Relaxed crystal structures

ThIr5 (P6/mmm), relaxed in PBE:
{"group": "P6/mmm", "cell": {"a": 5.327, "c": 4.371}, "sites": [["Th", "1a", 0, 0, 0], ["Ir", "2c", "1/3", "2/3", 0], ["Ir", "3g", 0.5, 0, 0.5]]}

ThIr (Cmcm), relaxed in PBE:
{"group": "Cmcm", "cell": {"a": 3.932, "b": 11.418, "c": 4.21}, "sites": [["Th", "4c", 0, 0.1369, 0.25], ["Ir", "4c", 0, 0.402, 0.25]]}

LaIr (Cmcm), relaxed in PBE:
{"group": "Cmcm", "cell": {"a": 4.078, "b": 11.252, "c": 4.23}, "sites": [["La", "4c", 0, 0.1421, 0.25], ["Ir", "4c", 0, 0.4183, 0.25]]}

ThIr2 (Fd-3m), relaxed in PBE:
{"group": "Fd-3m", "origin": 2, "cell": {"a": 7.709}, "sites": [["Th", "8b", 0.375, 0.375, 0.375], ["Ir", "16c", 0, 0, 0]]}

ThIr3B2 (P6/mmm), relaxed in PBE:
{"group": "P6/mmm", "cell": {"a": 5.494, "c": 3.23}, "sites": [["Th", "1a", 0, 0, 0], ["B", "2c", "1/3", "2/3", 0], ["Ir", "3g", 0.5, 0, 0.5]]}

LaThIr2 (Pmmn), relaxed in PBE:
{"group": "Pmmn", "origin": 2, "cell": {"a": 3.958, "b": 4.317, "c": 11.176}, "sites": [["La", "2a", 0.25, 0.25, 0.1115], ["Ir", "2a", 0.25, 0.25, 0.8297], ["Th", "2b", 0.25, 0.75, 0.3876], ["Ir", "2b", 0.25, 0.75, 0.649]]}

LaYIr2 (Pmmn), relaxed in PBE:
{"group": "Pmmn", "origin": 2, "cell": {"a": 4.008, "b": 4.212, "c": 10.954}, "sites": [["La", "2a", 0.25, 0.25, 0.1131], ["Ir", "2a", 0.25, 0.25, 0.8186], ["Y", "2b", 0.25, 0.75, 0.4015], ["Ir", "2b", 0.25, 0.75, 0.6636]]}

BaTh2Ir3 (Cmcm), relaxed in PBE:
{"group": "Cmcm", "cell": {"a": 4.033, "b": 34.845, "c": 4.345}, "sites": [["Ba", "4c", 0, 0.7088, 0.25], ["Th", "4c", 0, 0.3856, 0.25], ["Th", "4c", 0, 0.0439, 0.25], ["Ir", "4c", 0, 0.8242, 0.25], ["Ir", "4c", 0, 0.125, 0.25], ["Ir", "4c", 0, 0.4706, 0.25]]}

BaTh3Ir4 (Pmmn), relaxed in PBE:
{"group": "Pmmn", "origin": 2, "cell": {"a": 4.005, "b": 4.329, "c": 23.07}, "sites": [["Ba", "2a", 0.25, 0.25, 0.0634], ["Ir", "2a", 0.25, 0.25, 0.8864], ["Th", "2b", 0.25, 0.75, 0.2066], ["Ir", "2b", 0.25, 0.75, 0.8092], ["Th", "2b", 0.25, 0.75, 0.6863], ["Ir", "2b", 0.25, 0.75, 0.3368], ["Ir", "2a", 0.25, 0.25, 0.4274], ["Th", "2a", 0.25, 0.25, 0.5541]]}

ThIr3 (R-3m), relaxed in PBE:
{"group": "R-3m", "cell": {"a": 5.37, "c": 26.735}, "sites": [["Th", "3a", 0, 0, 0], ["Th", "6c", 0, 0, 0.1385], ["Ir", "3b", 0, 0, 0.5], ["Ir", "6c", 0, 0, 0.3331], ["Ir", "18h", 0.5002, 0.4998, 0.0817]]}

BaThIr7 (R-3m), relaxed in PBE:
{"group": "R-3m", "cell": {"a": 5.393, "c": 40.427}, "sites": [["Th", "6c", 0, 0, 0.0519], ["Ba", "6c", 0, 0, 0.1506], ["Ir", "3b", 0, 0, 0.5], ["Ir", "6c", 0, 0, 0.2791], ["Ir", "6c", 0, 0, 0.3867], ["Ir", "9e", 0.5, 0, 0], ["Ir", "18h", 0.4978, 0.5022, 0.1061]]}
